Relaxed structures from a DFT study of a free-standing (211) film of 5 cation layers cut from antipolar orthorhombic (Pbca) ZrO2; indexed on a 10.1 × 5.3 × 5.1 Å cell, with 4 H2O taken up on each face per 91 Å² cell

They can include metastable forms, forms that only their symmetry keeps from distorting, and reference structures, such as a clean host or a free molecule. Many lattices were held, and may come from another functional. Learned potentials proposed many of the starting structures, and made any amorphous part.

A film (16 H, 88 O and 40 Zr atoms), relaxed in r2SCAN+rVV10:
144
Lattice="7.3182 0 0 0.2508 12.4445 0 0 0 31.1" pbc="T T F"
H 5.912 10.815 6.988
H 2.434 4.759 7.151
H 1.356 1.223 7.446
O 1.588 4.462 7.509
H 1.659 3.46 7.608
H 6.926 3.754 7.594
O 5.149 10.802 7.571
H 5.242 9.18 7.919
H 3.227 10.018 7.924
O 1.468 1.927 8.093
H 4.63 3.106 8.088
O 6.303 3.404 8.24
O 5.225 8.297 8.377
O 2.546 9.619 8.496
O 3.872 3.415 8.631
O 3.396 6.209 8.758
O 7.003 0.052 8.851
O 7.022 5.999 8.982
O 3.404 12.235 9.039
O 7.17 9.983 9.345
Zr 5.12 5.097 9.477
Zr 1.511 11.3 9.529
Zr 5.435 11.504 9.515
Zr 3.039 1.754 9.685
Zr 7.085 1.996 9.73
Zr 1.656 5.305 9.669
Zr 6.897 8 9.696
Zr 3.562 8.121 9.751
O 5.06 1.174 10.076
O 1.343 3.333 10.084
O 1.605 7.483 10.189
O 4.391 9.967 10.529
O 1.399 0.758 10.572
O 5.259 6.993 10.565
O 5.87 3.799 10.775
O 3.337 4.999 10.937
O 1.659 10.517 11.343
O 0.607 5.578 11.625
O 6.265 11.697 11.563
O 3.393 2.229 11.734
O 7.052 8.424 11.721
O 3.425 8.053 11.924
O 7.015 1.9 11.959
O 3.565 12.235 12.341
Zr 5.074 1.011 12.393
Zr 6.932 4.011 12.54
Zr 1.505 7.271 12.468
Zr 3.442 10.21 12.502
Zr 1.63 1.183 12.651
Zr 3.539 4.142 12.743
Zr 5.392 7.395 12.704
Zr 7.298 10.379 12.742
O 5.242 5.394 12.94
O 1.54 3.282 13.151
O 5.386 9.564 13.243
O 5.195 2.903 13.443
O 1.751 9.204 13.471
O 2.517 5.924 13.599
O 0.834 12.134 13.557
O 7.143 7.142 13.873
O 5.219 0.202 14.272
O 2.512 1.415 14.566
O 4.395 7.673 14.598
O 3.543 10.589 14.643
O 7.179 4.409 14.695
O 7.214 10.216 14.91
O 3.496 4.045 14.987
O 7.112 1.943 15.285
Zr 1.52 3.192 15.376
Zr 5.277 9.434 15.421
Zr 3.384 6.145 15.537
Zr 7.187 12.364 15.513
Zr 5.437 3.341 15.563
Zr 1.886 9.566 15.589
Zr 3.544 0.057 15.68
Zr 7.3 6.295 15.725
O 1.709 7.544 15.816
O 5.325 5.442 16.113
O 1.858 11.716 16.191
O 1.641 5.077 16.405
O 4.425 1.816 16.503
O 6.309 8.073 16.534
O 5.529 11.344 16.458
O 3.602 9.285 16.83
O 1.678 2.346 17.228
O 6.304 3.564 17.501
O 0.919 9.797 17.543
O 7.07 0.282 17.63
O 3.626 6.582 17.657
O 7.28 6.205 17.949
O 3.686 12.368 17.858
O 3.578 4.092 18.162
Zr 3.43 2.09 18.398
Zr 5.282 5.344 18.358
Zr 7.19 8.302 18.448
Zr 1.773 11.551 18.358
Zr 7.317 2.217 18.632
Zr 1.888 5.474 18.56
Zr 5.63 11.719 18.599
Zr 3.746 8.474 18.707
O 5.506 9.696 18.759
O 1.805 7.586 19.141
O 5.396 1.434 19.177
O 1.769 1.063 19.38
O 5.427 7.257 19.366
O 0.894 3.909 19.476
O 2.806 10.234 19.537
O 7.412 11.413 19.757
O 5.482 4.488 20.165
O 2.949 5.688 20.327
O 3.561 2.494 20.537
O 7.42 8.726 20.528
O 4.679 11.966 20.571
O 7.216 2.004 20.912
O 0.158 6.153 21.017
O 3.759 8.312 21.023
Zr 5.258 1.367 21.35
Zr 1.923 1.486 21.405
Zr 7.163 4.182 21.435
Zr 1.735 7.489 21.371
Zr 5.779 7.731 21.415
Zr 3.7 4.39 21.625
Zr 3.634 10.43 21.584
Zr 0.242 10.628 21.571
O 1.902 11.947 21.755
O 1.798 3.488 22.119
O 5.666 9.696 22.06
O 1.817 9.434 22.249
O 5.424 3.279 22.344
O 4.947 6.072 22.471
O 6.525 12.312 22.602
O 3.595 1.191 22.724
O 2.516 6.083 22.861
H 4.19 6.382 23.014
O 7.351 7.561 23.007
H 3.579 0.308 23.182
H 5.844 11.914 23.175
H 1.893 5.733 23.508
H 7.163 6.032 23.491
O 3.924 11.13 23.528
O 7.233 5.03 23.592
H 7.464 8.265 23.653
H 6.387 4.735 23.953
H 3.16 11.12 24.112

A film (16 H, 88 O and 40 Zr atoms), relaxed in r2SCAN+rVV10:
144
Lattice="7.3182 0 0 0.2508 12.4445 0 0 0 31.2" pbc="T T F"
H 5.908 10.81 7.001
H 2.429 4.754 7.164
H 1.35 1.219 7.461
O 1.583 4.457 7.524
H 1.654 3.455 7.623
H 6.922 3.752 7.609
O 5.144 10.798 7.585
H 5.239 9.176 7.933
H 3.224 10.013 7.938
O 1.464 1.923 8.107
H 4.626 3.102 8.101
O 6.299 3.4 8.255
O 5.222 8.293 8.391
O 2.543 9.615 8.51
O 3.869 3.411 8.645
O 3.393 6.204 8.772
O 7 0.048 8.865
O 7.019 5.995 8.996
O 3.401 12.231 9.052
O 7.166 9.979 9.358
Zr 5.116 5.092 9.491
Zr 1.507 11.296 9.541
Zr 5.432 11.5 9.528
Zr 3.036 1.75 9.698
Zr 7.081 1.992 9.744
Zr 1.652 5.301 9.682
Zr 6.894 7.996 9.71
Zr 3.559 8.117 9.765
O 5.057 1.17 10.089
O 1.339 3.33 10.098
O 1.602 7.479 10.203
O 4.388 9.963 10.543
O 1.396 0.754 10.585
O 5.256 6.989 10.578
O 5.866 3.795 10.789
O 3.334 4.995 10.95
O 1.656 10.514 11.356
O 0.603 5.575 11.639
O 6.262 11.694 11.576
O 3.39 2.226 11.747
O 7.049 8.42 11.734
O 3.422 8.049 11.938
O 7.012 1.896 11.973
Zr 5.071 1.007 12.406
O 3.562 12.231 12.354
Zr 1.501 7.268 12.482
Zr 3.439 10.207 12.515
Zr 6.929 4.007 12.554
Zr 1.627 1.18 12.665
Zr 5.389 7.391 12.717
Zr 3.536 4.138 12.755
Zr 7.295 10.376 12.755
O 5.239 5.39 12.954
O 1.537 3.279 13.164
O 5.383 9.56 13.255
O 5.192 2.9 13.457
O 1.748 9.201 13.484
O 2.513 5.92 13.612
O 0.833 12.13 13.57
O 7.14 7.139 13.887
O 5.217 0.199 14.284
O 2.51 1.412 14.578
O 4.393 7.669 14.61
O 7.177 4.407 14.708
O 3.54 10.587 14.655
O 7.211 10.213 14.923
O 3.494 4.042 14.999
O 7.11 1.94 15.297
Zr 1.518 3.19 15.387
Zr 5.275 9.431 15.432
Zr 3.382 6.143 15.549
Zr 7.186 12.361 15.525
Zr 5.434 3.338 15.576
Zr 1.884 9.564 15.601
Zr 3.542 0.053 15.692
Zr 7.299 6.292 15.739
O 1.706 7.541 15.829
O 5.322 5.44 16.126
O 1.857 11.714 16.203
O 1.64 5.074 16.418
O 4.422 1.814 16.515
O 6.306 8.07 16.547
O 5.528 11.341 16.47
O 3.601 9.283 16.84
O 1.676 2.343 17.239
O 6.302 3.562 17.514
O 7.067 0.28 17.643
O 0.917 9.795 17.554
O 3.623 6.58 17.669
O 3.685 12.367 17.87
O 7.28 6.203 17.961
O 3.575 4.09 18.176
Zr 3.426 2.087 18.41
Zr 5.28 5.343 18.368
Zr 1.773 11.548 18.372
Zr 7.188 8.301 18.459
Zr 7.315 2.215 18.644
Zr 1.888 5.473 18.572
Zr 5.629 11.717 18.611
Zr 3.748 8.475 18.719
O 5.508 9.694 18.768
O 5.394 1.434 19.189
O 1.804 7.587 19.152
O 1.767 1.062 19.393
O 5.427 7.254 19.378
O 0.893 3.908 19.486
O 2.812 10.233 19.542
O 7.413 11.406 19.772
O 5.479 4.487 20.176
O 2.949 5.691 20.341
O 3.556 2.49 20.549
O 7.414 8.727 20.541
O 4.68 11.959 20.581
O 7.215 2.003 20.925
O 0.158 6.151 21.026
O 3.767 8.322 21.032
Zr 5.258 1.369 21.358
Zr 1.92 1.484 21.419
Zr 7.164 4.181 21.444
Zr 1.737 7.484 21.376
Zr 5.784 7.724 21.43
Zr 3.7 4.388 21.636
Zr 3.628 10.434 21.605
Zr 0.248 10.625 21.589
O 1.92 11.935 21.756
O 1.795 3.49 22.125
O 5.672 9.672 22.119
O 1.82 9.422 22.251
O 5.426 3.28 22.354
O 4.95 6.068 22.487
O 6.52 12.309 22.591
O 3.586 1.217 22.74
O 2.522 6.082 22.874
H 4.187 6.376 23.025
O 7.365 7.551 23.02
H 5.769 11.897 23.067
H 3.556 0.391 23.285
H 1.897 5.734 23.519
H 7.171 6.026 23.507
O 3.956 11.207 23.518
O 7.236 5.023 23.606
H 0.176 8.26 23.658
H 6.386 4.731 23.962
H 4.364 10.668 24.199

A film (16 H, 88 O and 40 Zr atoms), relaxed in r2SCAN+rVV10:
144
Lattice="7.3182 0 0 0.2508 12.4445 0 0 0 30.9" pbc="T T F"
H 6.655 2.432 6.984
H 0.77 7.329 6.98
H 1.692 1.087 7.226
H 5.144 8.638 7.235
H 1.825 3.628 7.297
O 1.381 4.505 7.324
H 0.435 4.244 7.358
O 0.567 8.14 7.454
O 1.685 1.821 7.847
O 6.415 2.914 7.781
H 1.727 9.045 7.836
H 4.842 3.124 7.991
O 5.124 8.394 8.161
O 2.42 9.593 8.36
O 4.021 3.458 8.464
O 3.353 6.251 8.592
O 7.029 0.039 8.664
O 6.944 5.881 8.83
O 3.566 12.198 8.803
O 7.063 10.093 9.215
Zr 6.933 8.035 9.316
Zr 1.573 11.31 9.312
Zr 5.041 5.193 9.406
Zr 3.133 1.768 9.452
Zr 7.172 1.966 9.532
Zr 1.641 5.306 9.455
Zr 5.51 11.508 9.535
Zr 3.498 8.169 9.557
O 1.434 3.299 9.833
O 5.119 1.162 9.969
O 1.586 7.437 10.044
O 5.257 7.109 10.317
O 1.492 0.746 10.357
O 6.017 3.744 10.437
O 4.324 9.997 10.36
O 3.351 5.007 10.759
O 1.655 10.541 11.143
O 0.647 5.53 11.434
O 6.239 11.692 11.431
O 3.414 2.251 11.546
O 7.079 8.434 11.495
O 3.416 8.057 11.739
O 7.051 1.869 11.786
Zr 5.076 1.059 12.228
Zr 1.493 7.262 12.248
O 3.592 12.241 12.166
Zr 6.944 3.99 12.307
Zr 3.428 10.213 12.326
Zr 1.659 1.17 12.456
Zr 5.418 7.426 12.457
Zr 3.526 4.151 12.574
O 5.273 5.396 12.616
Zr 7.326 10.332 12.566
O 1.548 3.275 12.962
O 5.391 9.567 13.04
O 5.209 2.934 13.241
O 1.755 9.204 13.285
O 2.527 5.923 13.411
O 0.856 12.116 13.364
O 7.143 7.141 13.663
O 5.231 0.223 14.099
O 2.528 1.416 14.373
O 4.42 7.661 14.39
O 7.184 4.413 14.489
O 3.554 10.585 14.459
O 7.222 10.204 14.72
O 3.514 4.05 14.794
O 7.123 1.945 15.098
Zr 1.523 3.195 15.179
Zr 5.284 9.42 15.223
Zr 3.393 6.157 15.34
Zr 7.202 12.362 15.315
Zr 5.455 3.346 15.378
Zr 1.898 9.566 15.406
Zr 3.562 0.058 15.492
Zr 7.309 6.295 15.518
O 1.715 7.544 15.622
O 5.337 5.444 15.917
O 1.873 11.714 16.001
O 1.649 5.077 16.207
O 4.435 1.821 16.314
O 6.32 8.07 16.342
O 5.545 11.338 16.265
O 3.616 9.274 16.636
O 1.691 2.347 17.033
O 6.318 3.566 17.308
O 7.084 0.281 17.435
O 0.932 9.796 17.352
O 3.638 6.582 17.465
O 3.702 12.367 17.667
O 7.293 6.203 17.752
O 3.591 4.093 17.968
Zr 3.443 2.091 18.204
Zr 5.296 5.346 18.163
Zr 1.787 11.552 18.168
Zr 7.204 8.298 18.255
Zr 7.333 2.215 18.438
Zr 1.901 5.473 18.363
Zr 5.647 11.717 18.403
Zr 3.762 8.472 18.519
O 5.52 9.694 18.567
O 1.818 7.584 18.947
O 5.412 1.434 18.982
O 1.783 1.063 19.187
O 5.443 7.255 19.175
O 0.908 3.909 19.281
O 2.821 10.231 19.344
O 7.428 11.412 19.565
O 5.496 4.489 19.97
O 2.962 5.688 20.132
O 3.577 2.492 20.343
O 7.437 8.725 20.335
O 4.696 11.963 20.378
O 7.232 2.003 20.718
O 0.173 6.152 20.826
O 3.777 8.311 20.832
Zr 5.276 1.364 21.154
Zr 1.94 1.486 21.213
Zr 7.178 4.18 21.24
Zr 1.752 7.486 21.176
Zr 5.798 7.73 21.225
Zr 3.717 4.39 21.429
Zr 3.652 10.428 21.393
Zr 0.26 10.626 21.379
O 1.92 11.945 21.561
O 1.814 3.487 21.923
O 5.685 9.695 21.87
O 5.44 3.277 22.149
O 1.834 9.432 22.055
O 4.964 6.07 22.278
O 6.543 12.311 22.408
O 3.612 1.189 22.531
O 2.534 6.081 22.668
H 4.207 6.379 22.822
O 7.37 7.559 22.816
H 3.596 0.306 22.989
H 5.864 11.913 22.982
H 1.911 5.73 23.313
H 7.179 6.027 23.301
O 3.941 11.128 23.337
O 7.249 5.025 23.4
H 7.484 8.262 23.463
H 6.403 4.729 23.761
H 3.177 11.117 23.92
